Relaxed structures: Hf3In on amorphous Al2O3

The learned potential PET-MAD made the oxide and the electrode by melting and quenching. DFT then relaxed the atoms toward forces of 0.1 eV/Å.

A periodic stack of oxide and electrode (Al58Hf39In13O87), relaxed in r2SCAN:
197
Lattice="10.5 0 0 0 10.5 0 0 0 26.231" pbc="T T T"
O 8.229 8.034 -0.001
Al 0.071 2.976 0.33
O 2.69 5.574 0.427
O 7.632 5.218 0.609
Al 1.042 6.031 0.555
O 1.784 2.92 0.988
O 4.9 4.384 1.1
O 9.694 1.577 1.223
O 0.028 4.648 1.154
O 6.922 2.612 1.266
O 3.567 9.189 1.296
Al 0.174 0.071 1.443
O 7.276 10.292 1.432
Al 5.514 9.8 1.554
O 1.165 7.441 1.722
Al 7.965 8.629 1.679
Al 8.006 1.321 1.81
Al 3.567 5.238 1.882
O 3.945 1.855 2.003
O 6.199 8.196 2.042
O 1.651 0.639 2.111
Al 5.351 2.933 2.09
O 9.686 9.255 2.144
Al 7.775 5.55 2.324
Al 2.684 8.086 2.342
O 8.606 7.087 2.464
Al 2.259 2.513 2.693
O 3.839 6.809 2.702
Al 10.242 7.597 2.838
Al 3.228 0.257 2.921
Al 10.316 4.326 2.891
O 8.586 4.186 3.138
O 4.947 10.292 3.239
O 3.032 4.216 3.276
O 6.433 5.878 3.419
Al 5.428 7.321 3.381
O 7.992 1.434 3.521
O 0.232 5.865 3.487
O 0.67 2.982 3.594
O 5.978 3.291 3.713
O 2.425 9.222 3.668
O 2.686 1.483 4.192
Al 7.842 3.026 4.331
O 0.189 8.039 4.506
O 10.342 0.276 4.621
Al 5.984 4.749 4.724
Al 1.068 9.514 4.782
O 5.274 8.152 4.919
Al 0.306 1.97 5.043
Al 5.402 9.94 4.983
Al 8.543 0.57 5.055
Al 3.13 4.668 5.062
Al 0.453 6.4 5.107
O 4.59 5.655 5.235
O 7.054 10.263 5.331
O 9.125 2.334 5.436
O 7.261 4.087 5.701
O 1.767 5.493 5.79
Al 3.074 1.669 5.892
O 4.042 0.147 6.059
O 3.647 3.331 6.16
O 9.713 6.001 6.235
O 1.358 1.927 6.473
Al 5.106 7.063 6.481
O 1.498 9.495 6.454
O 3.714 7.99 7.152
Hf 8.44 7.073 7.341
Al 3.079 9.62 7.365
Al 7.722 3.965 7.488
Hf 0.517 5.255 7.775
O 4.554 5.83 7.844
Hf 10.495 9.453 7.908
In 8.086 1.172 8.171
Hf 3.823 4.002 8.232
Hf 0.867 2.101 8.675
Hf 6.332 5.881 9.048
Hf 3.07 7.032 8.965
In 4.879 10.479 9.403
In 7.534 8.759 9.569
Hf 6.363 2.963 9.952
Hf 9.323 4.145 9.974
Hf 10.286 7.3 10.053
Hf 1.781 9.927 10.2
Hf 1.582 4.84 10.382
Hf 9.482 0.357 10.509
In 3.439 2.215 10.608
Hf 4.505 5.138 11.138
Hf 5.15 7.94 11.223
Hf 6.561 0.291 11.941
Hf 0.741 2.142 11.859
Hf 2.276 7.347 12.327
In 8.331 2.788 12.44
Hf 7.053 5.5 12.361
In 8.47 8.347 12.447
Hf 3.592 10.189 12.617
Hf 10.056 5.625 12.891
Hf 5.12 3.014 13.098
Hf 0.572 9.838 13.113
In 2.369 4.27 13.279
Hf 5.913 8.672 13.99
Hf 4.66 5.951 14.249
Hf 8.46 0.532 14.505
Hf 2.31 1.464 14.5
Hf 5.298 0.763 14.895
Hf 10.359 3.075 14.912
Hf 7.195 3.597 15.077
Hf 2.549 8.868 15.151
Hf 9.978 7.974 15.26
In 7.313 6.67 15.481
In 1.766 5.792 15.613
Hf 3.955 3.405 16.018
Hf 0.26 0.012 16.419
Hf 9.498 5.264 16.721
In 5.02 8.596 16.765
Hf 7.83 9.521 17.052
In 3.136 0.651 17.274
Hf 8.751 2.258 17.351
In 6.179 4.712 17.53
In 5.945 1.582 17.668
Hf 1.161 3.494 17.675
Hf 0.828 7.459 17.921
O 2.924 3.883 18.944
Al 3.733 5.532 19.238
Al 6.06 8.231 19.243
O 4.524 7.228 19.31
O 7.83 9.368 19.292
O 9.015 1.723 19.374
Al 9.593 4.552 19.515
O 2.173 6.559 19.666
O 7.219 6.952 19.845
O 10.377 7.938 19.762
O 0.554 3.352 19.889
Al 7.867 0.54 20.035
Al 8.649 7.986 20.068
O 8.01 4.229 20.198
Al 2.392 2.736 20.266
Al 6.628 5.284 20.297
O 1.352 1.127 20.376
Al 10.228 1.699 20.701
O 4.773 5.091 20.681
Al 0.874 6.887 20.796
Al 3.964 7.981 20.787
O 5.472 8.946 20.874
O 10.333 5.492 20.962
O 6.525 0.785 21.177
O 3.568 1.547 21.159
O 2.651 9.09 21.155
O 9.29 0.206 21.269
Al 2.328 0.26 21.486
O 2.471 3.983 21.707
Al 5.158 1.63 21.84
O 8.472 8.146 21.822
Al 0.708 4.241 21.869
O 0.087 2.625 22.222
Al 4.075 4.578 22.235
O 6.835 5.519 22.171
O 3.697 7.235 22.36
Al 6.096 9.699 22.415
O 5.363 3.249 22.46
O 1.043 7.214 22.546
Al 9.166 9.672 22.72
Al 7.416 7.064 22.755
Al 2.348 8.419 22.916
O 8.2 2.854 23.122
Al 6.877 3.997 23.06
O 1.659 10.204 23.094
O 5.038 0.508 23.277
O 6.042 8.043 23.294
O 7.556 10.166 23.31
O 0.105 4.795 23.513
Al 9.951 3.092 23.832
Al 10.251 6.574 23.762
O 9.71 0.753 23.949
Al 8.027 1.244 23.889
O 4.12 5.276 23.88
O 9.9 8.542 23.861
Al 4.6 7.106 23.962
O 8.368 6.419 24.116
O 3.309 8.365 24.541
Al 0.872 0.449 24.574
O 6.484 4.265 24.783
Al 5.269 1.25 24.934
O 0.951 2.348 24.964
O 6.935 1.744 25.137
O 4.214 2.716 25.28
O 2.549 0.505 25.436
Al 4.847 4.717 25.447
O 9.177 3.288 25.486
O 5.556 6.556 25.459
O 0.235 6.872 25.494
Al 7.353 6.519 25.629
Al 9.844 8.449 25.58
Al 3.515 9.596 25.794
Al 2.622 2.221 25.851
Al 7.485 3.453 25.993
O 0.282 9.891 26.016
O 5.097 10.371 26.055

A periodic stack of oxide and electrode (Al58Hf39In13O87), relaxed in r2SCAN:
197
Lattice="10.5 0 0 0 10.5 0 0 0 27.0574" pbc="T T T"
O 6.6 3.49 0.329
O 9.43 4.45 0.331
Al 3.259 5.79 0.265
Al 0.709 0.381 0.502
O 6.849 5.973 0.485
Al 6.154 1.784 0.571
O 3.265 4.077 0.613
O 4.383 1.334 0.719
O 2.116 9.754 0.926
Al 3.943 10.079 0.861
O 1.443 6.027 1.034
Al 3.082 2.491 1.093
Al 1.537 7.857 1.139
Al 7.851 4.686 1.24
Al 6.074 7.515 1.217
O 10.176 8.198 1.336
Al 0.052 5.166 1.522
O 4.456 6.579 1.557
O 5.354 9.332 1.675
O 0.025 1.065 1.973
O 6.608 1.354 2.213
O 9.135 6.005 2.271
O 8.454 9.692 2.61
O 0.618 4.06 2.748
O 7.045 7.563 2.679
Al 8.889 7.907 2.728
Al 6.695 10.11 2.738
O 2.643 2.228 2.801
O 2.268 7.736 2.819
Al 0.857 2.334 2.927
O 7.771 4.019 2.869
Al 3.647 6.511 3.164
Al 9.579 0.362 3.463
Al 6.981 2.601 3.604
O 3.065 4.935 3.757
Al 8.518 5.425 3.915
O 8.187 1.374 4.154
O 5.251 2.911 4.164
O 0.178 1.585 4.321
Al 3.418 3.078 4.269
Al 1.429 8.281 4.28
O 0.083 9.451 4.278
O 6.303 9.527 4.334
Al 1.273 4.938 4.401
O 4.649 7.314 4.435
O 8.9 7.26 4.412
Al 6.486 7.602 4.429
O 6.869 5.795 4.712
O 9.944 4.833 4.864
O 1.402 6.669 5.09
O 1.814 3.404 5.229
O 2.553 9.175 5.305
O 7.345 3.254 5.552
O 3.778 1.71 5.714
Al 3.885 8.124 5.806
Al 0.747 2.127 5.87
Al 8.27 1.677 5.967
Al 5.44 2.445 5.956
Al 6.426 9.822 6.112
Al 10.469 9.82 6.121
Al 6.829 4.841 6.197
Al 8.702 7.363 6.207
O 7.101 8.121 6.168
O 8.928 0.058 6.312
Al 3.124 0.163 6.413
O 6.524 1.087 6.443
O 1.264 0.556 6.479
O 4.692 9.522 6.504
O 9.745 2.739 6.635
Al 9.746 4.527 6.607
O 10.311 8.085 6.689
O 8.36 5.643 6.843
O 5.324 4.085 6.854
Al 1.301 6.941 7.048
O 3.168 7.13 7.066
O 0.672 5.251 7.366
Hf 4.636 4.405 8.815
Hf 3.725 7.741 8.999
In 2.459 0.061 9.15
Hf 1.214 5.066 9.415
In 9.418 9.795 9.409
Hf 5.196 1.228 9.586
In 6.549 9.15 9.691
In 9.618 2.579 9.782
Hf 1.153 7.956 10.523
In 9.174 5.817 10.573
Hf 6.223 6.377 10.594
Hf 6.776 3.54 10.731
Hf 2.911 2.76 10.794
Hf 3.261 5.832 11.287
Hf 0.502 0.497 11.538
Hf 7.919 0.803 11.508
Hf 3.417 9.61 11.693
Hf 8.896 8.549 12.135
Hf 0.231 3.577 12.307
In 5.196 1.54 12.512
Hf 6.019 8.566 12.64
Hf 5.287 4.824 13.189
Hf 7.894 6.02 13.214
Hf 0.47 6.341 13.327
In 2.427 1.561 13.548
Hf 7.973 3.041 13.675
Hf 1.129 9.128 13.722
In 3.546 7.228 13.854
Hf 2.463 4.448 14.293
In 7.454 10.493 14.521
Hf 10.276 1.209 14.78
Hf 4.091 9.963 14.835
Hf 9.173 7.673 15.291
Hf 5.321 2.508 15.379
Hf 6.085 7.812 15.468
Hf 10.145 4.365 15.557
Hf 7.005 4.941 15.861
Hf 1.703 7.008 16.074
Hf 4.273 5.327 16.456
Hf 8.057 2.062 16.606
Hf 2.907 2.331 16.624
In 1.648 10.023 16.818
Hf 9.167 9.828 17.239
Hf 5.883 10.467 17.185
Hf 4.056 8.158 17.809
Hf 0.253 2.149 17.959
In 10.123 6.726 18.135
Hf 7.089 7.385 18.134
Hf 1.959 4.766 18.192
Hf 5.573 3.2 18.358
In 8.524 4.299 18.528
In 7.514 0.5 19.407
Al 10.45 0.146 19.807
O 3.63 8.429 19.832
O 0.592 1.864 20.069
O 2.318 4.814 20.224
O 6.99 6.918 20.221
O 5.161 3.673 20.315
Al 6.289 5.129 20.505
Al 5.205 7.687 20.463
O 0.764 9.196 20.453
Al 0.919 5.847 20.863
O 4.804 6.007 21.036
Al 2.339 8.722 20.961
O 9.312 10.452 21.19
Al 3.755 4.412 21.331
O 9.966 6.857 21.354
Al 8.219 6.703 21.488
Al 1.023 2.649 21.625
O 2.074 7.091 21.628
Al 9.884 8.742 21.617
O 5.503 8.782 21.843
O 7.068 0.518 21.901
O 2.768 2.814 21.938
O 7.43 5.222 22.043
O 0.538 4.408 22.095
O 8.219 8.258 22.288
O 2.735 9.816 22.337
Al 8.874 1.047 22.6
Al 6.17 1.836 22.629
O 0.188 1.464 22.744
Al 7.039 9.439 22.786
O 5.133 3.252 22.908
O 7.811 2.578 22.981
O 3.496 5.192 23.11
O 0.198 9.096 23.125
Al 4.437 9.49 23.073
O 4.779 0.793 23.183
Al 2.742 6.742 23.202
Al 3.618 2.118 23.348
Al 1.355 10.463 23.437
Al 7.691 4.26 23.507
Al 0.401 4.948 23.77
O 8.409 0.042 24.025
O 3.662 8.027 23.987
O 1.169 6.53 24.075
O 2.234 1.281 24.239
O 6.02 9.269 24.225
Al 4.612 4.459 24.293
O 9.204 4.761 24.324
Al 0.368 8.095 24.561
O 6.428 4.576 24.727
O 3.669 3.088 24.926
O 0.908 3.868 25.14
O 1.577 9.353 25.073
Al 2.078 2.564 25.449
Al 8.548 0.719 25.634
O 9.651 7.664 25.648
Al 3.086 8.601 25.555
O 9.129 2.271 25.741
Al 9.718 3.813 25.779
O 4.447 5.52 25.893
Al 6.166 9.564 25.923
O 4.407 9.522 26.287
O 6.852 0.674 26.376
Al 6.011 4.906 26.423
O 9.707 10.283 26.683
O 2.68 7.469 26.78
O 1.736 1.821 27.048
O 7.221 8.535 26.988
Al 9.095 8.593 26.953

A periodic stack of oxide and electrode (Al58Hf39In13O87), relaxed in r2SCAN:
197
Lattice="10.5 0 0 0 10.5 0 0 0 27.234" pbc="T T T"
O 4.57 4.878 0.139
O 5.201 2.03 0.178
Al 6.492 8.262 0.239
O 7.399 3.794 0.274
O 6.272 9.94 0.346
O 1.133 1.379 0.522
Al 5.74 3.668 0.642
Al 1.308 3.119 0.697
O 8.176 7.919 0.727
O 5.123 7.313 0.817
O 1.091 9.36 1.013
Al 3.072 4.963 1.085
Al 6.207 0.882 1.217
Al 8.538 3.18 1.397
O 10.302 3.672 1.447
O 7.932 1.467 1.7
Al 0.867 7.66 1.693
O 2.793 3.349 1.795
O 2.214 6.359 1.751
Al 1.39 0.322 1.974
O 5.509 3.692 2.431
O 9.829 6.735 2.351
Al 5.068 7.199 2.572
Al 8.226 7.509 2.649
Al 10.058 5 2.745
O 6.724 6.484 2.68
O 2.878 0.709 2.805
O 5.305 1.065 2.754
Al 3.978 2.378 2.822
O 8.408 4.277 2.817
Al 8.667 0.428 2.959
O 10.467 0.558 2.987
O 4.578 8.728 3.052
Al 6.739 4.772 3.211
O 7.987 9.276 3.195
O 4.114 6.009 3.503
O 1.39 8.003 3.472
Al 4.279 10.285 3.533
Al 2.311 6.41 3.571
O 0.931 5.171 3.844
O 8.601 1.215 4.538
O 3.586 2.553 4.574
O 8.245 7.194 4.679
Al 0.002 0.636 4.825
O 6.906 4.765 4.922
Al 8.2 8.913 5.045
O 9.838 9.46 5.026
Al 0.867 8.581 5.086
O 2.481 6.418 5.344
O 4.651 10.419 5.321
O 0.531 2.213 5.412
Al 4.202 6.122 5.449
O 1.54 10.218 5.443
Al 2.193 2.836 5.707
Al 0.871 5.608 5.679
Al 8.135 5.818 5.846
O 5.108 7.539 5.781
Al 4.452 1.58 5.866
O 9.66 4.889 5.866
Al 7.653 1.341 6.017
O 6.075 2.253 6.146
O 4.478 4.609 6.236
O 0.406 7.301 6.244
Al 6.089 4.083 6.34
O 7.507 10.046 6.283
O 1.47 4.173 6.549
Al 4.794 8.996 6.633
Al 10.228 3.346 6.708
O 2.96 1.676 6.869
O 8.628 2.421 7.018
Al 1.943 0.082 7.176
O 7.192 5.095 7.294
O 3.178 9.281 7.351
Hf 10.448 7.542 8.223
Hf 8.038 9.403 8.289
Hf 7.748 6.151 8.916
Hf 8.918 2.362 9.082
Hf 1.543 2.337 9.238
In 5.618 8.594 9.327
Hf 2.692 8.839 9.339
Hf 0.031 10.299 9.566
In 2.453 5.804 9.802
In 10.264 4.854 9.869
In 4.432 1.071 10.087
In 6.322 3.251 10.741
Hf 5.302 6.157 10.986
Hf 7.289 0.438 11.122
Hf 7.937 8.102 11.139
Hf 0.489 7.895 11.272
Hf 2.066 0.313 11.62
Hf 3.079 3.503 11.713
Hf 0.126 2.542 11.945
Hf 8.108 5.246 12.018
Hf 4.485 9.037 12.073
Hf 3.146 6.305 12.783
Hf 4.846 1.455 13.12
Hf 0.498 5.269 13.119
Hf 9.761 10.366 13.065
Hf 7.966 2.309 13.359
Hf 5.381 4.44 13.522
Hf 6.21 7.314 13.612
Hf 9.285 7.509 13.77
In 1.719 8.669 13.842
In 1.717 1.231 14.361
Hf 6.952 10.127 14.357
Hf 2.885 3.925 15.009
Hf 10.242 3.441 15.326
In 7.855 5.285 15.254
Hf 5.972 2.224 15.612
Hf 3.369 6.934 15.576
Hf 4.072 10.235 15.679
Hf 0.492 6.461 16.048
Hf 9.091 0.873 16.074
Hf 8.806 8.505 16.435
In 5.953 7.918 16.568
Hf 1.176 9.516 16.579
Hf 5.144 5.03 16.976
In 1.299 1.947 17.357
In 7.789 3.189 17.517
Hf 6.517 10.493 17.698
In 4.067 2.306 17.797
Hf 2.338 4.877 18.026
In 9.573 5.294 18.179
Hf 3.47 7.82 18.277
Hf 0.247 7.794 18.889
O 2.021 7.644 19.902
O 6.337 10.278 19.947
Al 7.912 4.024 20.115
O 4.674 7.606 20.069
O 2.575 4.89 20.327
Al 4.024 5.964 20.57
Al 5.144 9.176 20.738
O 6.728 2.668 20.757
O 9.402 3.52 20.76
O 9.526 8.177 20.806
O 3.53 9.976 20.845
O 1.27 2.21 20.851
O 0.989 10.146 20.898
Al 7.193 0.939 20.989
Al 9.461 6.356 20.982
O 3.685 2.303 21.113
Al 2.182 8.865 21.115
O 8.964 0.746 21.15
Al 2.462 0.901 21.216
Al 2.341 3.51 21.318
O 7.884 5.519 21.261
Al 10.114 2.164 21.411
O 5.28 4.873 21.438
Al 5.166 3.081 21.499
Al 9.872 9.738 21.519
O 3.389 6.583 22.338
O 5.436 8.723 22.407
Al 6.774 5.062 22.539
O 10.467 6.159 22.528
O 6.456 0.731 22.584
O 1.701 8.482 22.768
O 2.226 0.735 23.016
Al 1.686 6.728 22.958
O 10.433 2.422 23.148
O 2.364 3.711 23.114
O 5.135 3.108 23.323
O 9.941 9.876 23.319
O 7.524 3.615 23.379
O 6.482 6.552 23.428
Al 4.727 7.226 23.399
Al 5.755 9.893 23.761
Al 1.19 9.964 23.833
Al 6.528 2.018 23.864
Al 1.641 2.151 24.006
Al 9.069 3.02 24.108
Al 3.811 3.948 24.197
Al 10.06 5.852 24.289
O 7.378 9.269 24.393
O 8.194 1.519 24.623
O 1.274 6.228 24.621
Al 7.358 7.508 24.613
O 4.487 8.626 24.589
O 4.367 5.593 24.71
Al 8.84 10.34 24.685
O 5.441 0.86 24.823
O 9.709 4.343 24.973
O 0.835 0.958 25.087
O 9.018 7.12 25.075
O 3.186 2.592 25.236
O 1.564 9.074 25.331
Al 3.236 8.864 25.822
Al 4.221 1.319 26.028
O 6.343 7.23 25.993
O 9.634 9.716 26.183
Al 1.625 6.274 26.329
Al 4.779 6.386 26.396
O 3.141 7.184 26.446
Al 0.998 10.403 26.541
O 3.269 10.456 26.555
Al 9.425 8.004 26.669
O 1.837 4.622 27.032
O 0.352 7.125 27.192

A periodic stack of oxide and electrode (Al58Hf39In13O87), relaxed in r2SCAN:
197
Lattice="10.5 0 0 0 10.5 0 0 0 26.9213" pbc="T T T"
O 1.958 1.568 0.006
O 4.439 3.182 0.099
O 7.666 10.028 0.142
O 5.583 7.926 0.433
O 4.745 0.22 0.54
Al 9.262 5.555 0.493
Al 3.662 1.691 0.582
O 8.603 3.841 0.641
Al 2.042 6.112 0.603
Al 5.995 3.667 0.753
Al 4.054 8.964 0.766
Al 9.485 9.894 0.752
O 0.882 9.823 0.876
Al 6.419 0.349 1.042
O 9.637 1.175 1.001
O 6.81 2.093 1.019
O 8.123 6.658 1.034
O 0.395 5.466 1.153
O 2.944 7.51 1.287
Al 0.928 1.094 1.452
Al 8.532 2.384 1.677
O 5.678 5.181 1.742
Al 6.572 6.884 1.652
O 2.584 5.035 2.248
O 3.335 1.862 2.274
O 0.667 2.709 2.43
O 9.242 9.243 2.361
Al 0.907 4.478 2.606
O 3.928 9.34 2.622
O 6.611 10.158 2.674
Al 4.228 5.155 2.861
Al 3.056 7.85 2.98
O 0.94 0.296 3.191
O 8.058 2.421 3.309
O 6.936 7.575 3.308
Al 0.184 9.187 3.433
O 4.343 6.759 3.578
Al 7.911 9.19 3.584
O 1.44 7.912 3.681
Al 5.14 10.01 3.727
Al 3.895 2.355 3.802
Al 0.93 1.862 3.995
O 4.691 3.944 4.079
O 0.072 4.693 4.103
O 5.185 1.224 4.212
Al 6.959 1.712 4.427
Al 5.723 7.271 4.624
O 2.375 2.678 4.699
O 9.377 8.736 4.672
O 7.803 0.212 4.949
O 5.398 8.906 5.013
O 2.452 5.809 5.347
O 10.494 1.424 5.378
Al 1.525 7.241 5.415
O 6.692 2.858 5.743
Al 10.085 4.973 5.747
O 6.12 5.919 5.725
Al 2.389 4.16 5.79
Al 5.481 4.2 5.824
Al 9.114 0.501 6.072
O 10.45 6.689 6.079
O 1.71 8.783 6.138
Al 9.427 8.108 6.334
O 0.797 3.879 6.613
O 8.549 4.665 6.572
O 3.907 3.886 6.654
Al 0.313 2.231 6.974
O 9.849 9.7 7.067
O 9.042 1.937 7.207
Al 7.295 5.862 7.234
O 8.046 7.524 7.228
Al 7.693 3.136 7.26
Al 1.154 9.734 7.449
O 1.494 1.044 7.548
O 6.258 4.277 7.709
Hf 4.098 3.937 8.714
In 6.153 0.83 8.889
Hf 3.02 1.042 8.993
Hf 7.888 7.601 9.416
In 4.715 6.85 9.618
In 2.306 8.846 9.694
Hf 6.664 4.752 9.905
Hf 1.743 5.989 9.877
In 8.277 2.276 10.461
In 0.01 0.369 10.653
In 1.765 3.098 10.672
Hf 9.343 5.109 10.727
Hf 5.085 9.464 11.003
In 4.894 2.192 11.13
Hf 10.299 7.841 11.605
Hf 7.853 10.048 11.915
Hf 2.631 0.257 12.066
Hf 4.411 4.98 12.054
Hf 6.913 6.885 12.093
Hf 2.971 7.715 12.356
Hf 1.521 5.254 12.78
Hf 10.071 2.587 12.973
Hf 6.976 3.506 13.109
Hf 0.112 10.134 13.543
Hf 2.679 2.77 13.732
Hf 5.022 0.951 13.802
In 9.207 5.5 13.77
Hf 5.569 8.601 13.999
Hf 8.498 8.448 14.494
Hf 7.958 0.979 14.617
Hf 0.903 7.451 14.575
Hf 3.616 5.88 14.857
In 2.983 9.407 15.192
Hf 6.608 6.034 15.393
Hf 5.333 3.246 15.631
In 0.179 1.656 15.67
Hf 1.181 4.339 15.913
Hf 8.42 3.527 16.213
Hf 5.67 10.469 16.465
Hf 3.08 1.601 16.576
Hf 9.43 6.271 16.648
In 0.02 9.431 16.759
In 1.876 6.931 17.398
Hf 4.743 7.56 17.422
Hf 7.552 8.384 17.475
Hf 3.69 4.511 17.877
Hf 8.307 0.773 17.97
Hf 6.768 5.45 18.375
Hf 0.789 1.41 18.503
In 5.834 2.38 18.495
Al 0.343 4.362 18.595
O 8.595 6.757 18.577
Hf 2.859 9.702 18.734
Hf 5.808 9.83 19.245
O 9.417 0.849 19.906
O 0.404 5.689 19.902
Al 9.743 7.089 19.874
O 0.007 8.692 19.9
O 0.5 3.033 20.017
O 3.022 4.329 19.969
O 2.104 1.072 20.172
Al 4.732 5.12 20.507
O 6.521 5.841 20.567
Al 9.428 2.448 20.733
Al 2.251 2.845 20.805
Al 8.972 9.683 20.807
O 8.306 3.731 20.91
Al 1.986 5.639 20.946
O 2.687 9.07 20.95
Al 3.638 0.441 21.088
O 8.581 7.8 21.106
O 3.668 6.385 21.336
Al 1.017 8.707 21.316
Al 7.038 7.195 21.6
Al 7.128 4.599 21.743
O 3.56 2.097 21.866
O 5.49 3.983 21.923
O 1.137 7.018 21.858
O 1.786 4.116 22.042
Al 3.872 8.091 22.046
O 5.734 8.291 21.954
O 7.614 10.337 21.964
O 10.393 9.697 22.225
O 9.504 1.995 22.47
O 4.239 10.096 22.589
Al 6.017 9.989 22.828
Al 4.873 2.626 22.946
O 7.451 5.969 22.906
Al 8.046 1.216 23.288
O 6.222 1.445 23.286
Al 0.533 6.313 23.338
O 9.9 4.979 23.358
Al 9.978 3.245 23.66
Al 2.313 3.982 23.716
O 3.168 8.124 23.733
O 9.924 7.58 23.905
Al 10.14 9.427 23.948
O 1.992 5.669 24.037
O 3.999 3.666 24.183
Al 8.57 6.408 24.254
O 8.598 10.31 24.314
O 1.105 2.767 24.353
Al 3.791 9.751 24.47
O 8.52 2.728 24.597
O 5.604 9.309 24.608
O 3.422 0.958 24.69
O 1.008 10.171 24.845
O 4.767 6.383 25.042
Al 2.941 6.789 25.056
O 7.489 7.628 25.097
Al 1.809 1.273 25.16
Al 5.774 7.717 25.511
Al 8.099 9.207 25.603
Al 4.524 4.564 25.681
O 8.936 5.374 25.655
Al 8.038 3.861 25.826
O 6.356 4.29 26.019
O 1.458 7.226 26.095
O 3.183 9.095 26.116
O 9.755 8.925 26.168
O 3.057 5.318 26.343
Al 1.248 8.973 26.288
